Relaxed surfaces of SiFe8 (R-3)

Miller indices refer to the conventional cell with roughly a = 7.0 Å, c = 7.4 Å. A slab's termination, or an adsorbate's site, needn't be the most stable one. Unless it was free, the lattice is the bulk crystal's, which may come from another functional.

A (10-11) slab (24 Fe and 3 Si atoms, net moment 63 μB), relaxed in r2SCAN with the first 9 atoms held:
27
Lattice="4.724 0 0 -0.414 4.7058 0 0 0 27.6656" pbc="T T F"
Si 3.896 4.254 11.754
Fe 1.341 3.163 12.281
Fe 3.46 2.038 12.789
Fe 0.882 0.963 13.312
Fe 2.62 4.579 13.86
Fe 0.034 3.476 14.332
Fe 2.186 2.387 14.88
Fe 4.332 1.311 15.403
Fe 1.727 0.187 15.912
Si 4.262 4.672 7.314
Fe 1.804 3.767 7.617
Fe 3.906 2.412 8.045
Fe 1.377 1.44 8.562
Fe 3.46 0.319 9.248
Fe 0.471 3.91 9.642
Fe 2.608 2.822 10.192
Fe 0.036 1.765 10.72
Fe 2.129 0.636 11.244
Si 3.488 3.805 16.417
Fe 0.924 2.704 16.967
Fe 3.052 1.593 17.477
Fe 0.476 0.509 18.017
Fe 2.223 4.117 18.498
Fe 4.343 3.007 19.085
Fe 1.817 1.922 19.61
Fe 3.987 0.718 20.067
Fe 1.132 4.349 20.518

A (10-11) slab (48 Fe and 6 Si atoms, net moment 125.6 μB), relaxed in r2SCAN:
54
Lattice="4.724 0 0 0.828 9.4116 0 0 0 28.1921" pbc="T T F"
Si 0.025 0.145 7.315
Fe 4.387 7.469 7.601
Fe 3.985 2.65 7.715
Fe 2.492 0.647 8.061
Fe 3.098 5.33 8.107
Fe 1.73 3.317 8.602
Fe 2.134 7.931 8.553
Fe 0.864 5.892 9.109
Fe 0.449 1.276 9.273
Fe 4.71 8.619 9.649
Fe 4.278 3.904 9.692
Fe 3.001 1.861 10.213
Fe 3.436 6.567 10.157
Fe 2.159 4.532 10.721
Fe 2.592 9.216 10.714
Fe 1.282 7.215 11.204
Fe 0.866 2.535 11.276
Si 4.326 0.445 11.753
Si 4.725 5.159 11.784
Fe 3.44 3.099 12.294
Fe 3.869 7.788 12.269
Fe 2.146 1.065 12.782
Fe 2.554 5.794 12.789
Fe 1.299 3.753 13.337
Fe 1.714 8.439 13.306
Fe 4.747 1.686 13.86
Fe 5.157 6.41 13.868
Fe 3.873 4.376 14.332
Fe 4.29 9.064 14.324
Fe 2.597 2.309 14.855
Fe 3.01 7.035 14.886
Fe 1.342 0.268 15.404
Fe 1.75 4.997 15.41
Fe 0.456 2.963 15.898
Fe 0.855 7.686 15.923
Si 3.895 0.903 16.408
Si 4.294 5.617 16.439
Fe 3.03 3.527 16.916
Fe 3.442 8.259 16.988
Fe 1.737 1.529 17.471
Fe 2.132 6.258 17.478
Fe 0.895 4.201 17.979
Fe 1.288 8.906 18.035
Fe 4.342 2.158 18.5
Fe 4.738 6.854 18.543
Fe 3.447 4.785 18.919
Fe 3.032 0.17 19.083
Fe 2.166 2.745 19.59
Fe 2.59 7.542 19.64
Fe 0.798 0.732 20.085
Fe 1.404 5.415 20.131
Fe 4.635 3.412 20.477
Fe 5.061 8.005 20.591
Si 3.871 5.917 20.877

A (01-12) slab (32 Fe and 4 Si atoms, net moment 83.8 μB), relaxed in r2SCAN:
36
Lattice="4.724 0 0 0 6.9673 0 0 0 26.4027" pbc="T T F"
Fe 3.716 5.72 7.179
Fe 1.425 6.876 7.483
Fe 3.928 1.109 7.762
Fe 1.738 2.274 8.125
Si 4.317 3.489 8.488
Fe 2.137 4.634 8.754
Fe 0.049 5.814 9.227
Fe 2.613 6.951 9.519
Fe 0.467 1.184 9.86
Fe 3.04 2.303 10.229
Fe 0.899 3.492 10.571
Fe 3.463 4.623 10.905
Fe 1.357 5.803 11.298
Si 3.907 6.966 11.617
Fe 1.739 1.161 11.973
Fe 4.328 2.334 12.339
Fe 2.181 3.48 12.674
Fe 0.028 4.661 13.006
Fe 2.626 5.79 13.397
Fe 0.473 0.003 13.729
Fe 3.05 1.15 14.064
Fe 0.915 2.323 14.43
Si 3.471 3.485 14.786
Fe 1.297 4.647 15.105
Fe 3.915 5.828 15.498
Fe 1.755 6.959 15.832
Fe 4.338 1.181 16.174
Fe 2.187 2.3 16.543
Fe 0.04 3.5 16.883
Fe 2.605 4.637 17.176
Fe 0.516 5.817 17.648
Si 3.061 6.962 17.915
Fe 0.916 1.21 18.278
Fe 3.45 2.374 18.641
Fe 1.229 3.575 18.92
Fe 3.662 4.73 19.224

A (10-10) slab (48 Fe and 6 Si atoms, net moment 125.7 μB), relaxed in r2SCAN:
54
Lattice="6.9673 0 0 0 7.4306 0 0 0 24.2271" pbc="T T F"
Fe 4.686 6.533 7.043
Fe 0.027 0.012 7.078
Fe 2.293 0.893 7.096
Fe 4.645 1.573 7.137
Fe 6.936 2.473 7.098
Fe 2.296 3.377 7.078
Fe 4.667 4.037 7.118
Si 0.014 4.965 7.144
Fe 2.332 5.874 7.137
Fe 5.824 0.837 9.1
Fe 1.171 1.639 9.086
Fe 3.477 2.468 9.074
Fe 5.813 3.315 9.095
Fe 1.165 4.109 9.129
Fe 3.483 4.966 9.075
Fe 5.781 5.805 9.109
Fe 1.148 6.596 9.096
Si 3.497 7.424 9.115
Fe 0 0.007 11.12
Fe 2.308 0.848 11.113
Fe 4.632 1.631 11.093
Si 0.009 2.477 11.11
Fe 2.342 3.323 11.119
Fe 4.654 4.107 11.102
Fe 6.965 4.95 11.113
Fe 2.323 5.803 11.089
Fe 4.645 6.583 11.129
Fe 5.806 0.847 13.098
Fe 1.161 1.627 13.138
Fe 3.486 2.48 13.114
Fe 5.797 3.323 13.125
Fe 1.142 4.107 13.108
Si 3.474 4.953 13.117
Fe 5.819 5.799 13.134
Fe 1.176 6.582 13.114
Fe 3.483 7.423 13.107
Si 6.954 0.007 15.112
Fe 2.335 0.834 15.131
Fe 4.67 1.625 15.118
Fe 2.318 3.322 15.098
Fe 4.638 4.116 15.132
Fe 2.312 5.792 15.141
Fe 4.627 6.594 15.127
Fe 0 2.465 15.152
Fe 0.007 4.962 15.153
Fe 1.151 1.556 17.09
Si 3.469 2.465 17.083
Fe 5.784 3.393 17.109
Fe 1.188 4.054 17.149
Fe 3.515 4.958 17.129
Fe 5.806 5.857 17.09
Fe 1.191 6.538 17.131
Fe 3.457 7.419 17.15
Fe 5.765 0.898 17.184

A (2-1-13) slab (48 Fe and 6 Si atoms, net moment 124.9 μB), relaxed in r2SCAN:
54
Lattice="4.724 0 0 -0.414 10.9193 0 0 0 24.2794" pbc="T T F"
Fe 0.048 0.021 7.102
Fe 0.52 2.454 7.115
Fe 3.093 3.665 7.086
Fe 0.939 4.862 7.142
Fe 1.336 7.313 7.127
Fe 3.916 8.54 7.133
Fe 1.765 9.727 7.098
Fe 2.648 1.229 7.151
Si 3.504 6.105 7.174
Fe 1.318 0.626 9.111
Fe 3.929 1.866 9.117
Fe 1.787 3.055 9.11
Fe 4.358 4.291 9.091
Fe 0.081 6.711 9.141
Fe 2.645 7.901 9.099
Fe 0.519 9.136 9.119
Fe 2.215 5.468 9.157
Si 3.074 10.346 9.167
Fe 0.067 0.034 11.147
Fe 2.642 1.225 11.117
Fe 0.514 2.461 11.135
Si 3.074 3.675 11.123
Fe 0.903 4.876 11.132
Fe 1.362 7.31 11.134
Fe 3.932 8.536 11.117
Fe 3.504 6.114 11.152
Fe 1.792 9.719 11.164
Fe 1.345 0.631 13.133
Fe 3.93 1.865 13.116
Fe 4.36 4.273 13.145
Fe 2.218 5.469 13.127
Fe 0.095 6.708 13.148
Fe 0.484 9.123 13.145
Fe 1.79 3.047 13.162
Si 2.648 7.908 13.157
Fe 3.08 10.359 13.162
Si 2.648 1.238 15.112
Fe 0.916 4.873 15.138
Fe 3.507 6.116 15.122
Fe 0.094 0.038 15.169
Fe 0.479 2.448 15.16
Fe 3.076 3.683 15.181
Fe 1.364 7.293 15.188
Fe 3.935 8.529 15.169
Fe 1.793 9.718 15.163
Fe 1.806 3.043 17.147
Si 2.217 5.479 17.106
Fe 0.059 6.722 17.137
Fe 3.074 10.354 17.128
Fe 1.364 0.644 17.177
Fe 3.957 1.857 17.181
Fe 4.386 4.27 17.152
Fe 2.629 7.919 17.194
Fe 0.478 9.129 17.164

A (11-20) slab (24 Fe and 3 Si atoms, net moment 64 μB), relaxed in r2SCAN with the first 9 atoms held:
27
Lattice="4.724 0 0 -0.828 6.3273 0 0 0 23.443" pbc="T T F"
Fe 3.014 1.059 10.554
Si -0.414 3.164 10.554
Fe 0.882 5.268 10.554
Fe 0.436 0.723 11.702
Fe 1.755 2.82 11.715
Fe 3.034 4.941 11.728
Fe 2.555 0.343 12.876
Fe 3.874 2.441 12.889
Fe 0.448 4.55 12.863
Fe 1.2 2.033 7.094
Fe 2.573 4.09 7.091
Si 3.861 6.243 7.28
Fe 1.4 6.032 8.12
Fe 3.472 1.829 8.178
Fe 0.057 3.943 8.169
Fe 0.861 1.376 9.378
Fe 2.138 3.503 9.383
Fe 3.458 5.579 9.466
Si 0.02 0.018 13.976
Fe 2.597 4.23 14.04
Fe 1.302 2.131 14.052
Fe -0.01 3.898 15.245
Fe 1.335 5.964 15.236
Fe 3.431 1.746 15.253
Fe 0.955 1.511 16.285
Fe 2.246 3.667 16.311
Fe 3.526 5.773 16.377

A (02-21) slab (32 Fe and 4 Si atoms, net moment 85.1 μB), relaxed in r2SCAN with the first 14 atoms held:
36
Lattice="6.3812 0 0 -2.5777 5.8375 0 0 0 24.9983" pbc="T T F"
Si 0 4.158 10.472
Fe 1.928 5.689 10.797
Fe 0.009 1.396 11.079
Fe 1.919 2.908 11.402
Fe 3.851 4.42 11.707
Fe 1.917 0.137 12.032
Fe 3.849 1.65 12.338
Fe -0.622 3.161 12.661
Fe 1.262 4.706 12.943
Si 5.768 0.399 13.268
Fe 1.315 1.931 13.592
Fe 3.2 3.475 13.874
Fe -1.272 4.987 14.197
Fe 3.238 0.662 14.503
Fe 2.976 4.623 7.144
Fe 1.173 0.474 7.395
Si 3.146 2.059 7.803
Fe -1.304 3.616 7.997
Fe 0.648 5.179 8.254
Fe 5.183 0.848 8.488
Fe 0.723 2.374 8.849
Fe 2.522 3.906 9.286
Fe -1.927 5.407 9.525
Fe 2.567 1.062 9.891
Fe 4.479 2.614 10.127
Fe 5.104 2.219 14.824
Fe 0.644 3.736 15.161
Fe 2.567 5.26 15.44
Fe 0.646 0.952 15.721
Si 2.556 2.44 16.014
Fe 4.479 3.972 16.439
Fe -0.025 5.574 16.716
Fe 4.535 1.263 16.997
Fe 0.107 2.747 17.259
Fe 2.054 4.393 17.527
Fe 0.111 0.1 17.848

A (21-31) slab (40 Fe and 5 Si atoms, net moment 106.4 μB), relaxed in r2SCAN with the first 17 atoms held:
45
Lattice="4.724 0 0 -1.242 10.1101 0 0 0 24.7809" pbc="T T F"
Fe 3.46 4.456 10.468
Si 4.31 1.77 10.705
Fe -0.806 9.193 10.942
Fe 0.034 6.445 11.17
Fe 0.882 3.745 11.43
Fe 1.755 1.047 11.677
Fe 1.313 8.432 11.914
Fe 2.186 5.733 12.16
Fe 3.034 3.034 12.42
Fe 3.874 0.286 12.649
Si 3.482 7.709 12.885
Fe -0.392 5.023 13.122
Fe 0.448 2.275 13.35
Fe 0.054 9.685 13.611
Fe 0.927 6.987 13.857
Fe 1.727 4.262 14.094
Fe 2.6 1.563 14.34
Fe 1.26 1.942 7.16
Fe 0.842 9.394 7.406
Fe 1.611 6.653 7.616
Fe 2.556 3.952 7.824
Fe 3.46 1.274 8.033
Fe 3.045 8.586 8.241
Si 3.87 5.949 8.532
Fe 0.039 3.316 8.717
Fe 0.861 0.518 9.011
Fe 0.463 7.914 9.239
Fe 1.329 5.239 9.495
Fe 2.148 2.506 9.726
Fe 1.782 9.895 9.966
Fe 2.621 7.207 10.248
Fe 2.178 8.977 14.593
Fe 3.039 6.221 14.829
Si 3.922 3.531 15.043
Fe 0.009 0.893 15.295
Fe -0.389 8.223 15.512
Fe 0.454 5.526 15.802
Fe 1.39 2.799 16.061
Fe 2.044 0.087 16.364
Fe 1.739 7.487 16.544
Fe 2.619 4.822 16.79
Si 3.023 9.474 17.044
Fe 3.538 2.026 17.056
Fe -0.759 6.865 17.411
Fe 0.079 4.143 17.62

A (12-32) slab (48 Fe and 6 Si atoms, net moment 128 μB), relaxed in r2SCAN with the first 20 atoms held:
54
Lattice="6.3812 0 0 -0.613 8.3954 0 0 0 25.6081" pbc="T T F"
Fe 5.146 4.752 10.764
Fe 1.306 3.483 10.957
Fe 3.84 2.216 11.178
Fe 0.047 0.969 11.404
Si 1.965 8.118 11.608
Fe 4.495 6.871 11.811
Fe 0.702 5.624 12.037
Fe 3.236 4.357 12.258
Fe 5.777 3.088 12.452
Fe 1.956 1.861 12.707
Fe 4.496 0.592 12.901
Fe 0.036 7.721 13.122
Fe 2.625 6.473 13.348
Si 5.155 5.227 13.551
Fe 1.304 3.98 13.755
Fe 3.893 2.733 13.981
Fe 0.046 1.466 14.202
Fe 2.587 0.197 14.395
Fe 4.533 7.365 14.651
Fe 0.693 6.096 14.844
Fe 2.038 0.816 7.14
Fe 3.828 7.867 7.316
Fe 0.117 6.749 7.583
Fe 5.015 4.308 7.939
Si 2.573 5.498 7.904
Fe 1.433 3.045 8.098
Fe 3.916 1.71 8.316
Fe -0.002 0.525 8.496
Fe 1.966 7.642 8.838
Fe 4.523 6.381 9.001
Fe 0.62 5.063 9.224
Fe 3.27 3.833 9.465
Si 5.784 2.638 9.691
Fe 1.909 1.394 9.847
Fe 4.519 0.128 10.092
Fe 0.044 7.248 10.313
Fe 2.592 5.974 10.532
Fe 3.223 4.828 15.06
Fe 5.825 3.569 15.285
Si 1.973 2.333 15.473
Fe 4.481 1.097 15.688
Fe 0.094 8.23 15.914
Fe 2.594 6.942 16.152
Fe 5.159 5.712 16.363
Fe 1.343 4.456 16.619
Fe 3.873 3.228 16.818
Fe 0.068 1.879 17.04
Fe 2.645 0.638 17.252
Si 4.525 7.848 17.356
Fe 0.627 6.627 17.613
Fe 3.261 5.425 17.838
Fe 5.772 4.038 18.012
Fe 2.016 2.829 18.247
Fe 4.537 1.606 18.427

A (3-1-21) slab (40 Fe and 5 Si atoms, net moment 106.1 μB), relaxed in r2SCAN:
45
Lattice="4.724 0 0 1.242 10.1101 0 0 0 24.8042" pbc="T T F"
Fe 2.959 4.351 7.215
Fe 3.011 0.128 7.484
Fe 4.43 6.308 7.619
Fe 4.319 2.253 7.702
Si 5.669 8.344 8.188
Fe 0.79 4.25 8.359
Fe 0.797 0.322 8.557
Fe 2.122 6.301 8.67
Fe 2.177 2.289 8.907
Fe 3.365 8.402 9.127
Fe 3.41 4.361 9.504
Fe 3.438 0.324 9.771
Fe 4.709 6.445 9.962
Si 4.774 2.396 10.218
Fe 1.27 8.445 10.53
Fe 1.275 4.477 10.735
Fe 1.292 0.416 10.962
Fe 2.583 6.495 11.189
Fe 2.566 2.472 11.409
Fe 3.841 8.544 11.665
Fe 3.856 4.501 11.909
Fe 3.872 0.506 12.16
Si 5.138 6.571 12.402
Fe 0.438 2.526 12.644
Fe 1.696 8.641 12.895
Fe 1.711 4.598 13.139
Fe 1.744 0.56 13.395
Fe 2.969 6.647 13.615
Fe 3.018 2.616 13.842
Fe 4.277 8.665 14.069
Fe 4.282 4.697 14.275
Si 4.26 0.636 14.586
Fe 0.843 6.697 14.842
Fe 0.872 2.708 15.033
Fe 2.142 8.781 15.3
Fe 2.187 4.74 15.678
Fe 2.133 0.743 15.897
Fe 3.43 6.841 16.135
Fe 3.513 2.71 16.247
Fe 4.762 8.892 16.445
Si 4.607 4.798 16.616
Fe 4.715 0.778 17.102
Fe 1.122 6.834 17.185
Fe 1.299 2.904 17.32
Fe 2.593 8.791 17.589

A (0001) slab (40 Fe and 5 Si atoms, net moment 104.2 μB), relaxed in r2SCAN:
45
Lattice="6.9673 0 0 3.4836 6.0339 0 0 0 25.7365" pbc="T T F"
Fe 2.271 0.055 7.248
Fe 5.784 1.939 7.248
Fe 2.396 4.039 7.248
Fe 6.967 4.023 7.897
Fe 3.484 2.011 8.007
Si 0 0 8.158
Fe 8.131 2.053 8.676
Fe 4.68 3.999 8.676
Fe 8.091 6.015 8.676
Fe 5.826 1.997 9.575
Fe 9.293 4.047 9.575
Fe 5.783 6.024 9.575
Fe 3.484 2.011 10.396
Si 6.967 4.023 10.425
Fe 0 0 10.495
Fe 4.633 0.019 11.231
Fe 1.184 2.012 11.231
Fe 4.634 4.002 11.231
Fe 5.82 2.027 12.046
Fe 9.27 4.027 12.046
Fe 5.813 6.014 12.046
Fe 0 0 12.868
Si 3.484 2.011 12.868
Fe 6.967 4.023 12.869
Fe 8.115 1.996 13.691
Fe 4.638 4.042 13.691
Fe 8.149 6.03 13.691
Fe 2.333 0.02 14.506
Fe 5.783 2.01 14.506
Fe 2.335 4.003 14.506
Fe 6.967 4.023 15.242
Si 0 0 15.311
Fe 3.484 2.011 15.34
Fe 8.109 2.026 16.162
Fe 4.667 4.032 16.162
Fe 8.126 6.009 16.162
Fe 2.287 0.023 17.06
Fe 5.803 1.969 17.06
Fe 2.36 4.041 17.06
Si 6.967 4.023 17.579
Fe 3.484 2.011 17.729
Fe 0 0 17.84
Fe 8.151 2.083 18.489
Fe 4.696 3.967 18.489
Fe 8.055 6.017 18.489

A (11-23) slab (48 Fe and 6 Si atoms, net moment 126.7 μB), relaxed in r2SCAN:
54
Lattice="4.724 0 0 0.414 10.9193 0 0 0 25.5635" pbc="T T F"
Fe 1.898 1.314 7.149
Fe 0.548 8.624 7.14
Fe 3.721 4.934 7.15
Fe 1.437 6.029 7.745
Fe 3.023 9.671 7.732
Si 4.332 2.382 7.803
Fe 2.137 3.423 8.343
Fe 3.895 7.051 8.346
Fe 0.853 10.732 8.331
Fe 3.048 0.742 9.11
Fe 4.768 4.433 9.144
Fe 1.765 8.074 9.088
Fe 2.604 5.437 9.748
Fe 0.901 1.797 9.763
Si 4.339 9.087 9.795
Fe 3.471 2.8 10.407
Fe 0.459 6.476 10.428
Fe 2.143 10.09 10.419
Fe 4.346 0.195 11.13
Fe 1.358 3.811 11.12
Fe 3.046 7.433 11.123
Fe 2.189 1.19 11.769
Si 3.898 4.833 11.774
Fe 0.902 8.465 11.782
Fe 4.756 2.228 12.436
Fe 1.727 5.84 12.442
Fe 3.47 9.48 12.416
Fe 2.622 3.192 13.127
Fe 4.322 6.859 13.147
Fe 1.34 10.499 13.121
Si 3.479 0.587 13.789
Fe 0.465 4.23 13.794
Fe 2.166 7.874 13.782
Fe 1.296 1.608 14.444
Fe 3.032 5.225 14.434
Fe 4.746 8.906 14.44
Fe 0.925 6.249 15.144
Fe 2.609 9.863 15.136
Fe 3.907 2.619 15.157
Fe 1.753 3.623 15.801
Si 3.453 7.252 15.768
Fe 0.464 10.902 15.816
Fe 2.61 0.987 16.42
Fe 4.33 4.678 16.454
Fe 1.303 8.265 16.475
Fe 0.517 1.997 17.22
Fe 2.215 5.607 17.232
Fe 3.897 9.288 17.217
Si 3.046 3.038 17.76
Fe 4.769 6.668 17.832
Fe 1.631 10.31 17.818
Fe 3.656 0.486 18.413
Fe 0.756 4.106 18.415
Fe 2.52 7.714 18.424

A (22-43) slab (64 Fe and 8 Si atoms, net moment 171.6 μB), relaxed in r2SCAN:
72
Lattice="6.3812 0 0 2.5777 11.4526 0 0 0 24.1569" pbc="T T F"
Fe 3.865 1.18 7.108
Fe 1.354 2.569 7.142
Fe 5.174 3.87 7.121
Fe 2.623 5.022 7.104
Fe 6.361 6.343 7.126
Fe 4.063 7.727 7.085
Fe 7.598 9.027 7.107
Fe 2.738 11.416 7.141
Si 5.178 10.156 7.246
Fe 1.981 0.652 8.533
Fe 5.794 1.924 8.458
Fe 3.266 3.18 8.46
Fe 7.094 4.505 8.488
Fe 4.47 5.775 8.48
Si 2.004 7.047 8.541
Fe 5.86 8.244 8.543
Fe 3.218 9.494 8.505
Fe 7.115 10.84 8.51
Fe 0.06 0.016 9.949
Fe 3.915 1.31 9.947
Fe 1.319 2.573 9.931
Fe 5.172 10.19 9.943
Si 5.16 3.837 9.951
Fe 2.625 5.09 9.954
Fe 6.431 6.348 9.95
Fe 3.899 7.649 9.969
Fe 7.728 8.933 9.988
Fe 1.976 7.004 11.339
Si 1.983 0.664 11.391
Fe 5.832 1.916 11.364
Fe 3.232 3.183 11.36
Fe 7.083 4.467 11.363
Fe 4.53 5.744 11.388
Fe 5.796 8.272 11.365
Fe 3.278 9.579 11.37
Fe 7.066 10.854 11.359
Fe 0.039 -0.001 12.787
Fe 3.901 1.306 12.792
Fe 1.341 2.574 12.818
Fe 5.168 3.834 12.769
Fe 2.615 5.112 12.794
Fe 6.466 6.395 12.796
Fe 3.865 7.663 12.793
Si 7.715 8.914 12.766
Fe 5.209 10.177 12.797
Fe 1.969 0.645 14.169
Fe 5.799 1.93 14.188
Fe 3.267 3.231 14.207
Fe 7.072 4.489 14.203
Si 4.537 5.741 14.206
Fe 1.997 7.006 14.226
Fe 5.783 8.268 14.21
Fe 3.256 9.562 14.208
Fe 7.104 10.841 14.214
Fe 3.837 1.335 15.614
Si 1.313 2.532 15.616
Fe 7.717 8.927 15.624
Fe 5.161 10.191 15.647
Fe 0.099 0.084 15.652
Fe 5.228 3.804 15.677
Fe 2.603 5.074 15.669
Fe 6.431 6.398 15.697
Fe 3.904 7.655 15.699
Si 7.097 10.876 16.911
Fe 2.1 0.552 17.049
Fe 3.337 3.236 17.031
Fe 4.524 5.709 17.036
Fe 1.963 7.01 17.015
Fe 5.833 8.399 17.048
Fe 3.156 9.615 17.016
Fe 5.635 1.851 17.071
Fe 7.074 4.556 17.053

A (11-26) slab (72 Fe and 9 Si atoms, net moment 191.4 μB), relaxed in r2SCAN:
81
Lattice="8.4178 0 0 2.651 10.6007 0 0 0 23.5196" pbc="T T F"
Fe 4.144 2.303 7.102
Fe 10.834 10.527 7.105
Fe 1.998 1.078 7.164
Fe 6.305 3.482 7.201
Fe 8.505 4.65 7.173
Fe 2.263 5.766 7.205
Fe 4.423 6.984 7.154
Fe 6.589 8.159 7.186
Si 8.729 9.353 7.313
Fe 5.969 1.023 8.213
Fe 8.163 2.166 8.183
Fe 1.932 3.331 8.205
Fe 4.108 4.494 8.236
Fe 8.441 6.908 8.237
Fe 2.171 8.056 8.215
Fe 4.32 9.238 8.173
Fe 6.51 10.375 8.204
Si 6.298 5.737 8.269
Fe 1.377 0.743 9.422
Fe 5.736 3.12 9.449
Fe 7.913 4.295 9.442
Fe 1.653 5.476 9.436
Fe 3.813 6.656 9.423
Fe 5.944 7.857 9.443
Fe 10.291 10.186 9.405
Si 3.561 1.912 9.489
Fe 8.12 9.007 9.521
Fe 5.279 0.57 10.625
Fe 7.43 1.747 10.581
Fe 1.189 2.911 10.58
Fe 3.325 4.116 10.604
Fe 5.501 5.286 10.602
Fe 7.646 6.455 10.581
Fe 9.824 7.627 10.604
Si 3.583 8.83 10.596
Fe 5.746 10.024 10.573
Fe 5.009 2.725 11.742
Fe 3.105 6.283 11.749
Fe 0.662 0.386 11.767
Fe 2.852 1.548 11.762
Fe 7.171 3.887 11.771
Si 9.347 5.085 11.76
Fe 5.268 7.444 11.778
Fe 7.425 8.621 11.758
Fe 9.615 9.784 11.752
Fe 4.531 0.145 12.946
Si 6.693 1.34 12.923
Fe 8.87 2.543 12.916
Fe 2.63 3.715 12.939
Fe 4.775 4.884 12.918
Fe 6.951 6.054 12.915
Fe 9.088 7.259 12.94
Fe 2.846 8.423 12.938
Fe 4.998 9.6 12.894
Fe 2.156 1.163 13.998
Si 6.715 8.258 14.031
Fe 4.332 2.313 14.077
Fe 6.463 3.513 14.097
Fe 8.623 4.694 14.083
Fe 2.364 5.875 14.077
Fe 4.54 7.049 14.071
Fe 8.899 9.427 14.098
Fe 11.054 10.584 14.114
Fe 5.956 0.931 15.346
Fe 8.105 2.114 15.305
Fe 1.835 3.262 15.283
Si 3.978 4.432 15.251
Fe 6.169 5.676 15.283
Fe 8.345 6.839 15.314
Fe 2.114 8.004 15.336
Fe 4.307 9.147 15.306
Fe 6.417 10.395 15.316
Si 1.548 0.817 16.206
Fe 3.687 2.01 16.333
Fe 8.014 4.403 16.315
Fe 1.772 5.519 16.346
Fe 3.971 6.688 16.319
Fe 5.854 3.186 16.365
Fe 6.132 7.867 16.418
Fe 8.279 9.092 16.355
Fe 10.512 10.244 16.415

A (3-2-12) slab (48 Fe and 6 Si atoms, net moment 126.6 μB), relaxed in r2SCAN:
54
Lattice="6.3812 0 0 0.613 8.3954 0 0 0 25.5906" pbc="T T F"
Fe 5.741 4.558 7.341
Fe 1.259 6.204 7.281
Fe 3.733 3.047 7.495
Fe 1.857 1.479 7.795
Si 6.276 0.029 8.09
Fe 5.068 6.829 8.095
Fe 3.247 5.23 8.415
Fe 1.317 3.777 8.554
Fe 5.745 2.283 8.736
Fe 3.903 0.693 8.959
Fe 2.586 7.53 9.101
Fe 0.62 5.994 9.473
Fe 5.135 4.432 9.689
Si 3.183 2.889 9.939
Fe 1.262 1.33 10.068
Fe 6.362 8.179 10.383
Fe 4.464 6.655 10.521
Fe 2.537 5.134 10.758
Fe 0.678 3.549 10.958
Fe 5.123 2.024 11.164
Fe 3.2 0.498 11.341
Fe 1.93 7.335 11.617
Si 6.379 5.778 11.856
Fe 4.453 4.226 12.039
Fe 2.564 2.666 12.287
Fe 0.653 1.149 12.475
Fe 5.71 8.015 12.701
Fe 3.861 6.441 12.889
Fe 1.925 4.911 13.115
Fe 6.395 3.394 13.304
Fe 4.505 1.834 13.552
Si 2.58 0.282 13.735
Fe 1.261 7.12 13.973
Fe 5.759 5.562 14.249
Fe 3.836 4.036 14.427
Fe 1.9 2.511 14.633
Fe 6.421 0.926 14.833
Fe 5.108 7.801 15.07
Fe 3.21 6.276 15.208
Fe 1.316 4.73 15.523
Si 5.776 3.171 15.652
Fe 3.824 1.628 15.901
Fe 1.957 0.066 16.118
Fe 0.604 6.925 16.49
Fe 5.056 5.367 16.631
Fe 3.214 3.776 16.854
Fe 1.261 2.283 17.037
Fe 5.712 0.83 17.175
Si 2.683 6.03 17.5
Fe 4.503 7.627 17.495
Fe 0.721 4.58 17.795
Fe 5.226 3.013 18.096
Fe 3.218 1.502 18.25
Fe 1.932 8.251 18.309
